Relaxed structures: P4/mmm TiAlN2(001) [rock salt (100)] on F-43m CdS(100)

4 cells of TiAlN2(001) on 2 of CdS(100), with [010] along [001]; the film is strained by +0.3% and +0.3% in the plane and +0.1% along its normal. The learned potential PET-MAD placed the film on the substrate, for up to three pairs of terminations. DFT then relaxed up to 6 Å on each side of the interface, with the rest of the substrate held and the rest of the film rigid, and the same atoms of each slab alone.

The interface (12 Al, 16 Cd, 24 N, 16 S and 12 Ti atoms), relaxed in r2SCAN+rVV10:
80
Lattice="4.1451 4.1451 0 -4.1451 4.1451 0 0 0 48" pbc="T T F"
Cd 0.002 8.282 7.019
S -1.817 4.143 7.22
S 1.823 4.144 7.223
Cd -2.072 2.071 8.713
Cd -2.072 6.214 8.71
S 0.001 2.061 10.196
S 0 6.23 10.195
Cd 0 0 11.645
Cd 0 4.145 11.645
S -2.072 4.145 13.111
S 2.072 4.145 13.111
Cd -2.072 2.072 14.576
Cd 2.073 2.073 14.576
S 0 2.072 16.042
S 0 6.218 16.042
Cd 0 0 17.507
Cd 0 4.145 17.507
S -2.072 4.145 18.973
S 2.072 4.145 18.973
Cd -2.072 2.072 20.438
Cd 2.072 2.072 20.438
S 0 2.072 21.904
S 0 6.218 21.904
Cd 0 0 23.369
Cd 0 4.145 23.369
S -2.047 4.145 24.849
S 2.071 4.145 24.826
Cd -1.989 2.009 26.329
Cd -1.989 6.281 26.329
S 0.137 1.811 27.822
S 0.137 6.478 27.822
Cd -0.844 4.145 28.032
Ti -0.039 2.068 30.395
Ti -0.04 6.218 30.395
Ti -2.177 4.143 30.47
N 2.029 2.074 30.566
N -0.013 4.143 30.57
Ti 2.035 4.143 30.573
N 4.091 4.143 30.594
N 2.029 6.212 30.566
N -0.034 2.074 32.575
Al 2.04 2.056 32.556
N -2.091 4.143 32.585
Al -0.047 4.143 32.553
N 2.039 4.143 32.59
Al 4.119 4.143 32.57
N -0.034 6.213 32.575
Al 2.04 6.23 32.556
Ti -0.029 2.07 34.66
N 2.042 2.07 34.672
Ti -2.101 4.143 34.664
N -0.03 4.143 34.678
Ti 2.04 4.143 34.654
N 4.116 4.143 34.672
Ti -0.029 6.216 34.66
N 2.042 6.217 34.672
N -0.029 2.071 36.755
Al 2.043 2.071 36.755
N -2.102 4.143 36.755
Al -0.029 4.143 36.755
N 2.043 4.143 36.755
Al 4.116 4.143 36.755
N -0.029 6.216 36.755
Al 2.043 6.216 36.755
Ti -0.03 2.069 38.835
N 2.043 2.07 38.828
Ti -2.102 4.142 38.835
N -0.03 4.142 38.828
Ti 2.043 4.142 38.835
N 4.115 4.142 38.828
Ti -0.03 6.215 38.835
N 2.043 6.215 38.828
Al 2.044 2.073 40.902
Al -0.029 4.146 40.902
Al 4.116 4.146 40.902
Al 2.044 6.218 40.902
N -0.034 2.07 40.989
N -2.106 4.143 40.989
N 2.039 4.143 40.989
N -0.034 6.215 40.989

The strained slab of P4/mmm TiAlN2(001) [rock salt (100)] alone (12 Al, 24 N and 12 Ti atoms), relaxed in r2SCAN+rVV10:
48
Lattice="4.1451 4.1451 0 -4.1451 4.1451 0 0 0 24" pbc="T T F"
N 2.067 2.071 6.746
N -0.005 4.144 6.746
N 4.14 4.144 6.746
N 2.067 6.216 6.746
Ti -0.006 2.071 6.793
Ti -2.078 4.144 6.793
Ti 2.067 4.143 6.793
Ti -0.005 6.216 6.793
N -0.006 2.071 8.808
Al 2.067 2.071 8.819
N -2.078 4.144 8.808
Al -0.005 4.144 8.819
N 2.067 4.144 8.808
Al 4.14 4.144 8.819
N -0.005 6.216 8.808
Al 2.067 6.216 8.819
Ti -0.005 2.071 10.903
N 2.067 2.071 10.894
Ti -2.078 4.144 10.903
N -0.005 4.144 10.894
Ti 2.067 4.144 10.903
N 4.14 4.144 10.894
Ti -0.005 6.216 10.903
N 2.067 6.216 10.894
N -0.005 2.071 12.986
Al 2.067 2.071 12.986
N -2.078 4.144 12.986
Al -0.005 4.144 12.986
N 2.067 4.144 12.986
Al 4.14 4.144 12.986
N -0.005 6.216 12.986
Al 2.067 6.216 12.986
Ti -0.005 2.07 15.065
N 2.067 2.071 15.059
Ti -2.078 4.143 15.065
N -0.006 4.143 15.059
Ti 2.067 4.143 15.065
N 4.139 4.143 15.059
Ti -0.005 6.215 15.065
N 2.067 6.216 15.059
Al 2.068 2.074 17.132
Al -0.005 4.146 17.132
Al 4.14 4.146 17.132
Al 2.068 6.219 17.132
N -0.01 2.071 17.22
N -2.082 4.144 17.22
N 2.063 4.144 17.22
N -0.01 6.216 17.22

The interface (12 Al, 16 Cd, 24 N, 16 S and 12 Ti atoms), relaxed in r2SCAN+rVV10:
80
Lattice="4.1451 4.1451 0 -4.1451 4.1451 0 0 0 50.4" pbc="T T F"
S 1.972 4.136 7.444
Cd 2.097 2.537 9.202
Cd 2.101 5.748 9.191
S 0.008 2.068 10.605
S 0.016 6.221 10.602
Cd -4.126 4.144 12.079
Cd -0.021 4.146 12.074
S -2.072 4.145 13.532
S 2.072 4.145 13.532
Cd -2.072 2.072 14.997
Cd 2.073 2.073 14.997
S 0 2.072 16.463
S 0 6.218 16.463
Cd 0 0 17.928
Cd 0 4.145 17.928
S -2.072 4.145 19.394
S 2.072 4.145 19.394
Cd -2.072 2.072 20.859
Cd 2.072 2.072 20.859
S 0 2.072 22.325
S 0 6.218 22.325
Cd 0 0 23.79
Cd 0 4.145 23.79
S -2.072 4.145 25.256
S 2.072 4.145 25.256
Cd -2.038 2.117 26.706
Cd -2.038 6.174 26.705
S 0.035 2.071 28.141
S 0.036 6.215 28.141
Cd 0.683 4.143 29.528
Cd 3.552 4.143 29.526
S -2.025 4.143 30.077
Ti -1.966 4.141 32.254
Ti 2.175 4.141 32.448
N -1.964 2.056 32.633
Ti 0.109 2.064 32.571
N -4.042 4.141 32.628
N 0.106 4.141 32.622
N -1.964 6.227 32.633
Ti 0.109 6.219 32.571
Al -1.963 2.086 34.6
N 0.109 2.07 34.63
Al -4.018 4.141 34.604
Al 0.091 4.141 34.602
N 2.181 4.141 34.641
Al -1.963 6.197 34.6
N 0.109 6.213 34.63
N -1.963 4.141 34.668
N -1.962 2.067 36.732
Ti 0.111 2.069 36.704
N -4.036 4.141 36.731
Ti -1.961 4.141 36.716
N 0.112 4.141 36.731
Ti 2.182 4.141 36.705
N -1.962 6.215 36.732
Ti 0.111 6.213 36.704
Al -1.962 2.069 38.81
N 0.111 2.069 38.81
Al -4.034 4.141 38.81
N -1.962 4.141 38.81
Al 0.111 4.141 38.81
N 2.183 4.141 38.81
Al -1.962 6.214 38.81
N 0.111 6.214 38.81
N -1.962 2.068 40.883
Ti 0.11 2.068 40.889
N -4.035 4.141 40.883
Ti -1.962 4.14 40.889
N 0.11 4.141 40.883
Ti 2.183 4.14 40.889
N -1.962 6.213 40.883
Ti 0.11 6.213 40.889
Al -1.962 2.071 42.957
N 0.106 2.068 43.044
Al -4.034 4.144 42.957
N -1.967 4.141 43.044
Al 0.111 4.144 42.957
N 2.179 4.141 43.044
Al -1.962 6.216 42.957
N 0.106 6.213 43.044

The interface (12 Al, 16 Cd, 24 N, 16 S and 12 Ti atoms), relaxed in r2SCAN+rVV10:
80
Lattice="4.1451 4.1451 0 -4.1451 4.1451 0 0 0 48" pbc="T T F"
Cd 0.002 8.282 7.093
S -1.817 4.143 7.294
S 1.823 4.144 7.297
Cd -2.072 2.071 8.787
Cd -2.072 6.214 8.784
S 0.001 2.061 10.27
S 0 6.23 10.269
Cd 0 0 11.719
Cd 0 4.145 11.719
S -2.072 4.145 13.185
S 2.072 4.145 13.185
Cd -2.072 2.072 14.65
Cd 2.073 2.073 14.65
S 0 2.072 16.116
S 0 6.218 16.116
Cd 0 0 17.581
Cd 0 4.145 17.581
S -2.072 4.145 19.047
S 2.072 4.145 19.047
Cd -2.072 2.072 20.512
Cd 2.072 2.072 20.512
S 0 2.072 21.978
S 0 6.218 21.978
Cd 0 0 23.443
Cd 0 4.145 23.443
S -2.054 4.145 24.931
S 2.054 4.145 24.93
Cd 2.07 2.072 26.371
Cd 2.07 6.218 26.371
S -0.003 1.746 27.864
S -0.003 6.547 27.863
Cd 0.003 4.146 28.041
Al -0.004 2.008 30.384
Al -0.004 6.284 30.382
N 2.068 2.074 30.53
N -0.004 4.146 30.454
N 2.068 6.22 30.53
Al -2.095 4.147 30.646
Al 2.089 4.147 30.646
N 4.142 4.146 30.575
Ti 2.069 2.074 32.635
Ti -0.004 4.147 32.635
Ti 2.068 6.219 32.635
N -0.004 2.076 32.677
N -2.074 4.147 32.653
N 2.067 4.147 32.653
Ti 4.142 4.146 32.659
N -0.004 6.217 32.678
Al -0.004 2.076 34.734
Al -2.074 4.147 34.744
N -0.004 4.147 34.743
Al 2.067 4.147 34.744
Al -0.004 6.217 34.734
N 2.069 2.074 34.751
N 4.141 4.147 34.76
N 2.069 6.219 34.751
N -0.003 2.074 36.838
Ti 2.069 2.074 36.838
N -2.076 4.147 36.838
Ti -0.003 4.147 36.838
N 2.069 4.147 36.838
Ti 4.142 4.147 36.838
N -0.004 6.219 36.838
Ti 2.069 6.219 36.838
Al -0.003 2.074 38.913
N 2.068 2.074 38.913
Al -2.076 4.147 38.913
N -0.004 4.146 38.913
Al 2.069 4.147 38.913
N 4.141 4.146 38.913
Al -0.003 6.219 38.913
N 2.068 6.219 38.913
Ti 2.064 2.071 40.916
Ti -0.008 4.144 40.916
Ti 4.137 4.144 40.916
Ti 2.064 6.217 40.916
N -0.008 2.072 40.963
N -2.081 4.145 40.963
N 2.064 4.145 40.963
N -0.008 6.217 40.963

The strained slab of P4/mmm TiAlN2(001) [rock salt (100)] alone (12 Al, 24 N and 12 Ti atoms), relaxed in r2SCAN+rVV10:
48
Lattice="4.1451 4.1451 0 -4.1451 4.1451 0 0 0 24" pbc="T T F"
N 2.069 2.074 6.746
N -0.003 4.146 6.746
N 4.142 4.146 6.746
N 2.069 6.219 6.746
Al -0.003 2.074 6.856
Al -2.076 4.146 6.856
Al 2.07 4.146 6.856
Al -0.003 6.219 6.856
N -0.003 2.074 8.902
Ti 2.069 2.074 8.905
N -2.076 4.146 8.902
Ti -0.003 4.146 8.905
N 2.07 4.146 8.902
Ti 4.142 4.146 8.905
N -0.003 6.219 8.902
Ti 2.069 6.219 8.905
Al -0.003 2.074 10.999
N 2.07 2.074 11.003
Al -2.075 4.146 10.999
N -0.003 4.146 11.003
Al 2.07 4.146 10.999
N 4.142 4.146 11.003
Al -0.003 6.219 10.999
N 2.07 6.219 11.003
N -0.003 2.074 13.092
Ti 2.07 2.074 13.092
N -2.075 4.146 13.092
Ti -0.003 4.146 13.092
N 2.07 4.146 13.092
Ti 4.142 4.146 13.092
N -0.003 6.219 13.092
Ti 2.07 6.219 13.092
Al -0.003 2.074 15.167
N 2.069 2.073 15.167
Al -2.075 4.146 15.167
N -0.004 4.146 15.167
Al 2.07 4.146 15.167
N 4.142 4.146 15.167
Al -0.003 6.219 15.167
N 2.069 6.218 15.167
N -0.007 2.072 17.217
Ti 2.065 2.071 17.17
N -2.08 4.144 17.217
Ti -0.008 4.144 17.17
N 2.065 4.144 17.217
Ti 4.137 4.144 17.17
N -0.007 6.217 17.217
Ti 2.065 6.216 17.17
